Relaxed structures: Pa-3 SrN2O6(110) on F-43m AlAs(110)

1 cell of SrN2O6(110) on 4 of AlAs(110), with [001] along [1-10]; the film is strained by +4.3% and +4.3% in the plane and −3.3% along its normal. The learned potential PET-MAD placed the film on the substrate, for up to three pairs of terminations. DFT then relaxed up to 6 Å on each side of the interface, with the rest of the substrate held and the rest of the film rigid, and the same atoms of each slab alone.

The interface (36 Al, 36 As, 28 N, 84 O and 14 Sr atoms), relaxed in r2SCAN+rVV10:
198
Lattice="8.0146 0 0 0 11.3344 0 0 0 50.4" pbc="T T F"
As 2 4.08 6.843
As 6.007 4.08 6.843
As 2 9.747 6.843
As 6.007 9.747 6.843
Al 4.004 5.238 7.522
Al 8.011 5.238 7.522
Al 4.004 10.906 7.522
Al 8.011 10.906 7.522
Al 2.004 2.849 8.965
Al 6.012 2.849 8.965
Al 2.004 8.516 8.965
Al 6.012 8.516 8.965
As -0.001 1.425 9.078
As 4.007 1.425 9.078
As -0.001 7.093 9.078
As 4.007 7.093 9.078
As 2.005 4.222 11.041
As 6.012 4.222 11.041
As 2.005 9.889 11.041
As 6.012 9.889 11.041
Al 0.002 5.653 11.081
Al 4.009 5.653 11.081
Al 0.002 11.32 11.081
Al 4.009 11.32 11.081
As 0 1.417 13.064
As 4.007 1.417 13.064
Al 2.004 2.834 13.064
Al 6.011 2.834 13.064
As 0 7.084 13.064
As 4.007 7.084 13.064
Al 2.004 8.501 13.064
Al 6.011 8.501 13.064
Al 0 0 15.068
Al 4.007 0 15.068
As 2.004 4.25 15.068
As 6.011 4.25 15.068
Al 0 5.667 15.068
Al 4.007 5.667 15.068
As 2.004 9.918 15.068
As 6.011 9.918 15.068
As 0 1.417 17.071
As 4.007 1.417 17.071
Al 2.004 2.834 17.071
Al 6.011 2.834 17.071
As 0 7.084 17.071
As 4.007 7.084 17.071
Al 2.004 8.501 17.071
Al 6.011 8.501 17.071
Al 4.022 5.61 19.02
Al 3.993 0.042 19.1
Al 8.01 0.042 19.105
As 1.997 4.213 19.105
As 6.019 4.185 19.117
Al 8 5.632 19.053
As 1.994 9.941 19.051
As 6.002 9.959 19.067
As 4.041 7.128 20.938
As 7.967 7.108 21
Al 1.99 8.445 20.987
As 3.999 1.44 21.146
Al 6.015 8.576 21.093
As 8.004 1.407 21.19
Al 1.976 2.855 21.186
Al 6.011 2.862 21.231
Al 4.062 5.401 22.584
Al 7.836 5.654 22.929
Al 7.992 10.97 22.89
Al 4.048 11.066 22.89
As 2.058 9.683 23.022
As 1.955 4.389 23.141
As 5.96 4.158 23.334
As 5.995 9.663 23.255
O 4.032 0.765 24.509
O 7.888 6.903 24.486
O 0.222 2.283 24.708
O 0.273 0.105 24.772
N 0.64 1.254 25.229
O 5.96 6.598 25.499
N 7.07 7.099 25.455
N 4.41 0.313 25.649
Sr 1.563 9.336 25.961
Sr 1.725 3.901 26.12
O 5.427 0.801 26.151
O 1.454 1.258 26.18
O 3.762 10.762 26.227
O 2.047 6.631 26.251
O 7.471 7.847 26.398
N 3.156 6.683 26.838
O 3.756 5.627 27.139
O 3.653 7.799 27.12
O 7.583 5.023 27.212
O 7.468 2.864 27.353
O 3.653 2.547 27.51
O 7.8 10.798 27.52
N 7.01 3.987 27.648
O 6.004 4.094 28.378
Sr 5.867 6.82 28.418
O 1.51 9.963 28.541
Sr 5.862 1.141 28.605
N 3.191 2.903 28.611
N 0.42 10.602 28.569
O 2.143 3.61 28.662
O 5.6 9.55 28.746
N 4.569 9.627 29.449
O 3.749 2.569 29.672
O 4.103 10.759 29.747
O 8.005 11.029 29.666
O 0.032 7.919 29.812
O 0.206 5.759 29.866
O 3.997 8.59 29.853
O 7.767 2.504 30.129
O 3.991 5.537 30.072
N 0.619 6.888 30.22
O 1.629 6.974 30.967
O 5.967 1.853 31.17
N 7.156 2.285 31.206
Sr 1.832 4.043 31.19
N 4.536 5.779 31.171
O 5.719 6.214 31.212
Sr 1.833 9.711 31.187
O 2.038 1.101 31.413
N 3.052 1.195 32.149
O 3.927 5.563 32.249
O 7.717 2.478 32.313
O 3.493 2.307 32.499
O 7.498 8.614 32.491
O 7.651 10.745 32.451
O 3.657 0.18 32.55
O 7.923 5.345 32.743
O 3.704 8.438 32.687
N 7.052 9.723 32.849
O 6.038 9.805 33.59
Sr 5.843 1.205 33.817
O 1.704 4.697 33.795
N 0.516 5.127 33.823
Sr 5.841 6.88 33.814
N 3.143 8.63 33.794
O 1.962 9.073 33.836
O 5.641 3.938 34.041
N 4.632 4.03 34.784
O 7.978 5.318 34.933
O 3.755 8.411 34.87
O 0.175 0.111 35.112
O 0.023 2.248 35.076
O 4.189 5.14 35.136
O 4.029 3.014 35.189
O 3.982 11.257 35.314
O 7.767 8.171 35.381
N 0.619 1.221 35.473
O 1.629 1.307 36.22
N 4.536 0.112 36.424
Sr 1.833 4.044 36.439
O 5.967 7.52 36.423
Sr 1.832 9.71 36.443
O 5.719 0.547 36.464
N 7.156 7.952 36.459
O 2.038 6.768 36.665
N 3.052 6.863 37.402
O 3.927 11.23 37.502
O 7.717 8.146 37.566
O 7.483 3.004 37.731
O 3.664 5.839 37.758
O 3.431 7.991 37.79
O 3.783 2.696 37.892
O 7.665 5.164 37.853
O 7.945 11.135 38.066
N 7.069 4.105 38.155
O 6.056 4.15 38.886
N 3.218 2.905 38.972
O 2.131 3.538 39.007
O 1.545 10.067 39.029
Sr 5.896 1.254 39.118
N 0.459 10.714 39.106
Sr 5.795 6.815 39.176
O 5.621 9.55 39.323
O 3.714 2.48 40.042
N 4.659 9.654 40.101
O 7.956 10.918 40.217
O 4.213 10.775 40.429
O 7.816 2.55 40.523
O 3.827 5.465 40.565
O 8.007 7.877 40.639
O 4.115 8.612 40.571
O 0.36 5.749 40.74
N 0.633 6.898 41.108
Sr 1.943 9.704 41.515
N 7.207 2.431 41.643
Sr 1.939 3.741 41.621
O 6.138 1.799 41.673
N 4.482 5.5 41.661
O 5.568 6.102 41.678
O 1.855 0.939 41.847
O 1.551 7.118 41.936
O 7.714 2.933 42.653
O 4.014 4.936 42.658
N 2.468 0.931 42.96
O 2.802 2 43.469
O 2.701 11.161 43.499

The strained slab of Pa-3 SrN2O6(110) alone (28 N, 84 O and 14 Sr atoms), relaxed in r2SCAN+rVV10:
126
Lattice="8.0146 0 0 0 11.3344 0 0 0 33.6" pbc="T T F"
O 0.847 0.361 7.219
O 0.942 2.534 7.215
N 1.165 1.424 7.753
O 7.645 8.79 8.031
O 3.94 10.86 8.004
O 2.078 6.615 8.761
O 1.748 1.411 8.89
N 4.447 0.006 9.029
O 5.487 0.686 8.998
O 6.103 7.594 8.998
N 7.188 8.205 9.027
Sr 1.708 4.03 9.142
Sr 1.716 9.98 9.053
N 3.018 6.843 9.563
O 3.322 8.001 9.9
O 3.661 5.865 10.037
O 7.533 5.091 10.11
O 7.848 8.231 10.117
O 7.456 2.924 10.223
O 3.873 11.146 10.154
O 3.688 2.799 10.45
N 6.995 4.04 10.563
O 7.887 11.192 10.603
O 6.03 4.125 11.34
Sr 5.895 6.875 11.505
Sr 5.752 1.138 11.566
N 3.175 3.016 11.564
O 2.097 3.68 11.633
O 1.5 10.2 11.641
N 0.401 10.812 11.674
O 5.616 9.551 11.794
N 4.588 9.594 12.507
O 3.696 2.581 12.604
O 3.983 8.536 12.805
O 7.866 11.033 12.767
O 0.205 5.752 12.851
O 8.003 7.914 12.892
O 4.165 10.695 12.93
O 3.98 5.515 13.098
O 7.746 2.496 13.152
N 0.599 6.88 13.244
O 1.608 6.966 13.991
O 5.946 1.845 14.194
N 7.136 2.276 14.23
Sr 1.811 4.035 14.214
N 4.516 5.771 14.195
O 5.699 6.206 14.235
Sr 1.812 9.703 14.21
O 2.018 1.093 14.436
N 3.032 1.187 15.173
O 7.697 2.47 15.337
O 3.906 5.554 15.273
O 3.472 2.299 15.523
O 7.477 8.606 15.515
O 7.63 10.737 15.475
O 3.637 0.172 15.574
O 3.683 8.43 15.711
O 7.903 5.337 15.767
N 7.031 9.714 15.873
O 6.018 9.797 16.614
Sr 5.822 1.197 16.841
O 1.683 4.689 16.819
N 0.495 5.119 16.847
Sr 5.821 6.872 16.838
N 3.123 8.622 16.818
O 1.941 9.065 16.86
O 5.621 3.929 17.065
N 4.611 4.022 17.808
O 3.735 8.403 17.894
O 7.957 5.31 17.957
O 0.154 0.103 18.136
O 0.003 2.24 18.1
O 4.008 3.006 18.213
O 4.168 5.132 18.16
O 3.962 11.249 18.338
O 7.746 8.163 18.405
N 0.599 1.213 18.497
O 1.608 1.299 19.244
N 4.516 0.104 19.448
O 5.946 7.512 19.446
O 5.699 0.538 19.488
Sr 1.812 4.035 19.463
N 7.136 7.944 19.483
Sr 1.811 9.702 19.466
O 2.018 6.76 19.689
N 3.032 6.854 20.426
O 3.906 11.222 20.526
O 7.697 8.137 20.589
O 7.462 2.996 20.755
O 3.643 5.83 20.781
O 3.411 7.983 20.814
O 3.763 2.688 20.916
O 7.644 5.155 20.877
O 7.925 11.127 21.09
N 7.048 4.097 21.179
O 6.035 4.141 21.91
N 3.197 2.897 21.996
O 2.111 3.53 22.031
Sr 5.876 1.245 22.142
O 1.525 10.059 22.053
N 0.438 10.706 22.13
Sr 5.774 6.807 22.2
O 5.6 9.542 22.347
O 3.693 2.471 23.065
N 4.638 9.645 23.125
O 7.935 10.91 23.241
O 7.795 2.542 23.547
O 4.192 10.767 23.453
O 3.806 5.456 23.588
O 4.094 8.604 23.595
O 7.986 7.869 23.663
O 0.34 5.741 23.764
N 0.613 6.89 24.132
Sr 1.922 9.696 24.539
Sr 1.918 3.733 24.645
O 6.117 1.791 24.697
N 7.186 2.422 24.666
N 4.462 5.491 24.685
O 5.547 6.094 24.702
O 1.835 0.931 24.871
O 1.53 7.11 24.96
O 7.693 2.925 25.677
O 3.994 4.928 25.682
N 2.447 0.923 25.983
O 2.781 1.991 26.492
O 2.681 11.152 26.523
